Relaxed structures: Cr(110) on Ga2O3(0001) (corundum structure)

The metal film is strained to fit the substrate, and the learned potential PET-MAD placed it. DFT then relaxed the substrate's upper half and the film's two nearest planes, with the rest of the film rigid.

The substrate's slab alone (32 Ga and 48 O atoms), relaxed in r2SCAN+rVV10:
80
Lattice="4.9745 0 0 0 17.2321 0 0 0 26.1394" pbc="T T F"
Ga 4.972 2.869 5.5
Ga 2.485 7.177 5.5
Ga 4.972 11.486 5.5
Ga 2.485 15.793 5.5
O 1.656 0.123 5.609
O 4.035 1.371 5.609
O 1.764 2.808 5.609
O 4.143 4.431 5.609
O 1.548 5.679 5.609
O 4.252 7.115 5.609
O 1.656 8.739 5.609
O 4.035 9.987 5.609
O 1.764 11.424 5.609
O 4.143 13.047 5.609
O 1.548 14.295 5.609
O 4.252 15.732 5.609
Ga 2.485 4.306 6.5
Ga 4.973 8.614 6.5
Ga 2.485 12.922 6.5
Ga 4.973 17.23 6.5
Ga 2.486 1.434 6.855
Ga 4.973 5.742 6.855
Ga 2.486 10.05 6.855
Ga 4.973 14.358 6.855
O 3.435 0.001 7.846
O 0.77 1.33 7.846
O 3.254 2.973 7.846
O 0.948 4.309 7.846
O 3.257 5.638 7.846
O 0.767 7.281 7.846
O 3.435 8.617 7.846
O 0.77 9.946 7.846
O 3.254 11.589 7.846
O 0.948 12.925 7.846
O 3.257 14.254 7.846
O 0.767 15.897 7.846
Ga 0 2.872 8.686
Ga 2.487 7.18 8.686
Ga 0 11.488 8.686
Ga 2.487 15.796 8.686
Ga 0 0 9.24
Ga 2.487 4.308 9.24
Ga 0 8.616 9.24
Ga 2.487 12.924 9.24
O 4.205 1.537 10.102
O 1.54 2.873 10.102
O 4.203 4.205 10.102
O 1.718 5.845 10.102
O 4.027 7.181 10.102
O 1.716 8.513 10.102
O 4.205 10.153 10.102
O 1.54 11.489 10.102
O 4.203 12.821 10.102
O 1.718 14.461 10.102
O 4.027 15.797 10.102
O 1.716 17.129 10.102
Ga 2.487 1.435 11.093
Ga 0 5.744 11.093
Ga 2.487 10.052 11.093
Ga 0 14.36 11.093
Ga 0 2.871 11.454
Ga 2.487 7.179 11.454
Ga 0 11.488 11.454
Ga 2.487 15.796 11.454
O 3.207 0.063 12.338
O 0.938 1.498 12.338
O 3.316 2.745 12.338
O 0.72 4.371 12.338
O 3.425 5.806 12.338
O 0.828 7.054 12.338
O 3.207 8.679 12.338
O 0.938 10.114 12.338
O 3.316 11.362 12.338
O 0.72 12.987 12.338
O 3.425 14.422 12.338
O 0.828 15.67 12.338
Ga 0 -0.001 12.436
Ga 2.487 4.307 12.436
Ga 0 8.616 12.436
Ga 2.487 12.924 12.436

The strained film alone (56 Cr atoms), relaxed in r2SCAN+rVV10:
56
Lattice="4.9745 0 0 0 17.2321 0 0 0 26.1394" pbc="T T F"
Cr 0.076 0.565 14.722
Cr 2.564 0.565 14.722
Cr 1.142 3.027 14.722
Cr 3.63 3.027 14.722
Cr 2.208 5.488 14.722
Cr 4.696 5.488 14.722
Cr 0.787 7.95 14.722
Cr 3.274 7.95 14.722
Cr 1.853 10.412 14.722
Cr 4.34 10.412 14.722
Cr 0.432 12.873 14.722
Cr 2.919 12.873 14.722
Cr 1.498 15.335 14.722
Cr 3.985 15.335 14.722
Cr 1.853 1.796 16.804
Cr 4.34 1.796 16.804
Cr 0.432 4.258 16.804
Cr 2.919 4.258 16.804
Cr 1.498 6.72 16.804
Cr 3.985 6.72 16.804
Cr 0.076 9.181 16.804
Cr 2.564 9.181 16.804
Cr 1.142 11.643 16.804
Cr 3.63 11.643 16.804
Cr 2.208 14.105 16.804
Cr 4.696 14.105 16.804
Cr 0.787 16.566 16.804
Cr 3.274 16.566 16.804
Cr 0.076 0.565 18.888
Cr 2.564 0.565 18.888
Cr 1.142 3.027 18.888
Cr 3.63 3.027 18.888
Cr 2.208 5.489 18.888
Cr 4.696 5.489 18.888
Cr 0.787 7.95 18.888
Cr 3.274 7.95 18.888
Cr 1.853 10.412 18.888
Cr 4.34 10.412 18.888
Cr 0.432 12.874 18.888
Cr 2.919 12.874 18.888
Cr 1.498 15.336 18.888
Cr 3.985 15.336 18.888
Cr 1.853 1.796 20.971
Cr 4.34 1.796 20.971
Cr 0.432 4.258 20.971
Cr 2.919 4.258 20.971
Cr 1.498 6.72 20.971
Cr 3.985 6.72 20.971
Cr 0.076 9.181 20.971
Cr 2.564 9.181 20.971
Cr 1.142 11.643 20.971
Cr 3.63 11.643 20.971
Cr 2.208 14.105 20.971
Cr 4.696 14.105 20.971
Cr 0.787 16.567 20.971
Cr 3.274 16.566 20.971
